Relaxed structures: Zr3Sr on amorphous SiO2

The learned potential PET-MAD made the oxide and the electrode by melting and quenching. DFT then relaxed the atoms toward forces of 0.1 eV/Å.

A periodic stack of oxide and electrode (O68Si34Sr10Zr29), relaxed in r2SCAN:
141
Lattice="10.5 0 0 0 10.5 0 0 0 26.4342" pbc="T T T"
Si 7.328 9.271 0.024
O 6.889 7.734 0.338
O 5.563 5.394 0.574
O 2.081 7.55 0.555
Si 3.398 8.459 0.782
Si 5.292 3.865 1.039
O 9.362 3.95 1.156
O 6.742 3.198 1.273
Si 0.274 4.736 1.302
Si 5.954 6.804 1.281
O 7.871 9.966 1.364
O 1.596 3.823 1.517
O 4.565 7.608 1.512
O 3.136 9.769 1.676
Si 8.164 3.297 2.034
O 4.243 3.845 2.287
O 8.646 1.812 2.374
O 2.629 1.697 2.494
Si 2.725 3.301 2.545
Si 8.467 0.244 2.628
O 0.113 5.688 2.595
O 6.77 6.469 2.65
O 9.929 10.124 2.886
Si 2.963 0.196 2.967
O 7.878 4.149 3.385
O 7.541 0.085 3.949
O 4.279 0.284 3.91
Si 7.422 5.622 3.88
O 0.353 7.891 3.894
O 1.824 10.059 3.912
O 2.37 3.85 4.024
Si 10.375 6.373 4.026
Si 0.339 9.472 4.035
O 8.795 6.317 4.437
O 4.991 7.747 4.742
O 0.377 1.941 5.054
O 6.285 5.466 5.053
O 0.869 5.708 5.142
Si 2.189 4.793 5.307
Si 7.183 0.333 5.502
Si 4.336 0.636 5.495
O 10.252 9.866 5.505
Si 5.017 6.328 5.59
O 5.84 1.248 5.711
O 3.59 5.55 5.657
O 3.075 1.565 5.905
Si 10.052 0.878 6.042
Si 5.37 8.615 6.1
O 6.822 9.351 6.108
Si 1.591 2.148 6.169
O 8.451 1.066 6.272
O 4.248 9.754 6.363
O 1.851 3.727 6.543
O 5.307 7.216 7.016
O 0.67 1.235 7.259
Sr 2.951 3.998 8.984
Sr 9.378 6.088 9.101
Sr 1.072 10.337 9.398
Sr 7.549 1.934 9.656
Sr 5.033 7.474 9.813
Zr 4.25 0.671 11.393
Zr 5.132 3.662 11.592
Zr 2.072 2.454 11.948
Zr 1.392 5.571 11.876
Zr 2.364 8.456 11.868
Zr 7.338 5.758 11.98
Zr 7.406 9.301 12.046
Zr 9.732 3.596 12.06
Zr 9.893 7.81 12.092
Zr 9.867 0.5 12.377
Zr 7.191 1.941 13.017
Zr 4.162 5.988 13.206
Zr 4.74 9.236 13.411
Zr 2.022 0.142 14.21
Zr 4.364 2.24 14.189
Zr 9.438 5.498 14.35
Zr 6.858 7.477 14.382
Zr 1.752 4.03 14.532
Zr 1.524 7.194 14.478
Zr 6.59 4.572 14.605
Zr 9.747 2.104 14.93
Zr 9.73 9.224 14.865
Zr 7.256 10.412 15.193
Zr 4.075 7.595 15.891
Zr 6.613 2.45 16.329
Zr 4.196 4.49 16.336
Zr 4.481 0.011 16.416
Zr 2.301 1.97 16.626
Zr 1.63 9.242 16.953
Sr 0.82 5.465 17.649
Sr 7.531 7.127 17.613
Sr 9.373 0.791 18.29
O 9.106 5.923 18.821
Si 0.352 8.719 19.211
Sr 4.824 2.077 19.65
Sr 3.504 8.652 19.722
Si 9.763 6.116 20.235
O 0.261 7.383 20.308
O 1.094 2.259 20.407
O 0.309 4.829 20.405
O 9.94 9.781 20.376
O 3.188 0.394 20.527
O 9.203 2.94 21.233
Si 0.239 3.424 21.159
Si 2.074 1.217 21.271
O 8.677 6.134 21.449
O 6.682 2.528 21.751
Si 10.061 10.142 21.935
O 2.971 2.333 22.136
O 0.993 0.392 22.208
Si 8.247 2.087 22.202
O 6.478 7.457 22.239
O 8.748 0.583 22.263
O 3.676 7.55 22.289
Si 7.658 6.382 22.641
O 0.794 3.625 22.692
O 3.101 4.954 22.697
Si 2.369 3.538 23.039
O 6.852 5.024 22.989
O 9.901 8.945 23.016
Si 5.144 7.805 23.073
Si 6.62 3.457 23.163
Si 3.292 6.368 23.438
O 5.257 9.309 23.631
O 8.012 2.754 23.693
O 5.269 3.176 23.945
O 8.445 6.955 23.938
O 4.747 6.639 24.178
Si 9.309 8.271 24.355
O 2.081 6.592 24.462
O 2.713 3.16 24.575
O 4.119 0.921 24.756
Si 4.162 2.519 24.921
Si 4.803 9.999 25.032
O 8.37 9.266 25.225
O 0.02 7.89 25.345
O 3.773 8.978 25.731
Si 1.196 6.9 25.791
O 6.073 10.184 26
O 4.54 2.938 26.406
O 0.527 5.557 26.374

A periodic stack of oxide and electrode (O68Si34Sr10Zr29), relaxed in r2SCAN:
141
Lattice="10.5 0 0 0 10.5 0 0 0 26.9112" pbc="T T T"
O 4.806 2.059 0.137
O 7.997 9.016 0.721
Si 9.407 8.207 0.803
Si 6.503 9.465 1.114
O 2.879 0.773 1.247
Si 5.472 1.904 1.604
O 9.62 6.792 1.638
O 10.336 9.219 1.628
O 6.303 0.513 1.675
O 6.139 3.325 2.136
O 6.141 8.363 2.216
O 0.72 0.954 2.41
O 1.713 6.587 2.358
O 3.914 4.96 2.492
Si 2.315 1.286 2.713
O 4.222 2.19 2.748
Si 0.157 6.239 2.788
Si 10.274 10.26 2.833
Si 4.819 3.744 3.066
O 0.071 4.637 3.051
Si 3.071 6.2 3.17
O 8.8 0.321 3.312
O 1.894 2.75 3.392
O 4.083 7.438 3.41
Si 5.597 7.953 3.638
O 2.854 0.191 3.825
Si 0.527 3.405 4.022
O 10.284 6.906 4.237
O 0.373 9.543 4.159
O 9.664 2.555 4.315
O 6.52 6.837 4.41
Si 8.715 1.279 4.645
O 5.104 4.037 4.619
O 2.563 5.772 4.624
O 5.744 9.286 4.567
O 7.163 1.642 5.052
Si 3.141 0.159 5.415
O 1.05 3.848 5.514
O 4.301 1.324 5.576
Si 0.245 9.951 5.709
Si 10.146 6.991 5.839
O 9.445 0.44 5.879
Si 2.023 5.066 5.96
Si 6.95 6.703 5.98
O 1.653 0.185 6.146
Si 5.862 1.548 6.07
Si 5.016 4.287 6.233
O 8.574 6.593 6.206
Si 5.494 9.283 6.173
O 3.854 9.376 6.217
O 10.429 8.512 6.455
O 6.127 5.445 6.628
O 0.897 6.157 6.594
O 3.457 4.611 6.684
O 6.359 8.038 6.782
O 6.129 0.126 6.899
O 5.702 2.943 6.897
Sr 1.283 7.475 8.913
Sr 7.939 9.533 9.015
Sr 7.248 4.885 9.496
Sr 3.866 0.315 9.727
Sr 0.147 2.323 9.748
Zr 3.765 4.639 10.864
Zr 1.219 5.232 11.561
Zr 9.173 7.161 11.71
Zr 5.491 2.612 11.904
Zr 0.784 9.802 11.97
Zr 8.117 0.854 12.214
Zr 3.205 7.575 12.154
Zr 6.559 8.368 12.24
Zr 2.339 2.226 12.376
Zr 9.26 4.166 12.622
Zr 6.192 5.267 12.98
Zr 4.389 10.393 13.081
Zr 0.757 6.876 13.912
Zr 3.285 4.771 13.952
Zr 10.31 1.515 14.082
Zr 9.351 9.152 14.146
Zr 8.157 6.511 14.62
Zr 5.078 7.701 14.671
Zr 6.913 10.431 14.736
Zr 7.968 3.101 14.75
Zr 1.999 9.336 14.785
Zr 5.248 2.561 14.858
Zr 2.377 1.76 15.354
Zr 0.496 4.299 15.438
Zr 4.442 10.394 16.092
Zr 5.548 5.253 16.182
Zr 2.722 6.585 16.397
Zr 3.362 3.708 16.933
Zr 10.456 7.368 16.851
Sr 9.784 0.64 17.667
Sr 7.034 8.272 17.694
Sr 6.317 1.922 18.372
Sr 2.466 9.971 18.696
Sr 0.816 5.024 19.337
Si 10.348 8.193 19.335
O 7.74 0.205 19.434
O 0.661 0.845 19.701
O 6.594 8.461 20.172
O 1.296 8.614 20.448
O 9.227 8.751 20.539
Si 7.848 9.582 20.563
O 5.214 6.189 20.888
O 2.605 6.37 20.921
O 3.984 8.548 20.873
Si 5.448 7.805 21.101
Si 0.668 1.246 21.212
O 1.154 2.846 21.273
Si 2.471 7.975 21.282
O 3.466 4.06 21.6
Si 3.888 5.62 21.63
O 7.468 9.974 22.122
O 9.833 1.04 22.203
Si 2.061 3.656 22.334
O 1.587 0.408 22.354
O 5.944 7.947 22.635
O 1.17 4.978 22.734
O 2.345 8.086 22.902
O 3.979 6.084 23.194
Si 6.873 9.076 23.328
Si 0.281 0.344 23.378
O 2.379 2.874 23.696
Si 3.112 7.189 24.022
O 10.396 9.381 23.951
O 10.061 6.61 24.069
Si 0.767 5.526 24.23
O 8.031 8.358 24.22
O 5.863 9.914 24.296
O 0.419 1.397 24.633
Si 9.593 8.104 24.577
Si 1.341 2.702 24.94
O 2.017 6.347 24.881
O 3.975 8.133 24.997
O 0.528 4.131 25.08
Si 4.74 9.504 25.395
O 3.637 0.18 25.632
O 2.259 2.41 26.232
O 9.849 8.034 26.179
Si 3.365 1.343 26.729
O 5.519 9.258 26.782
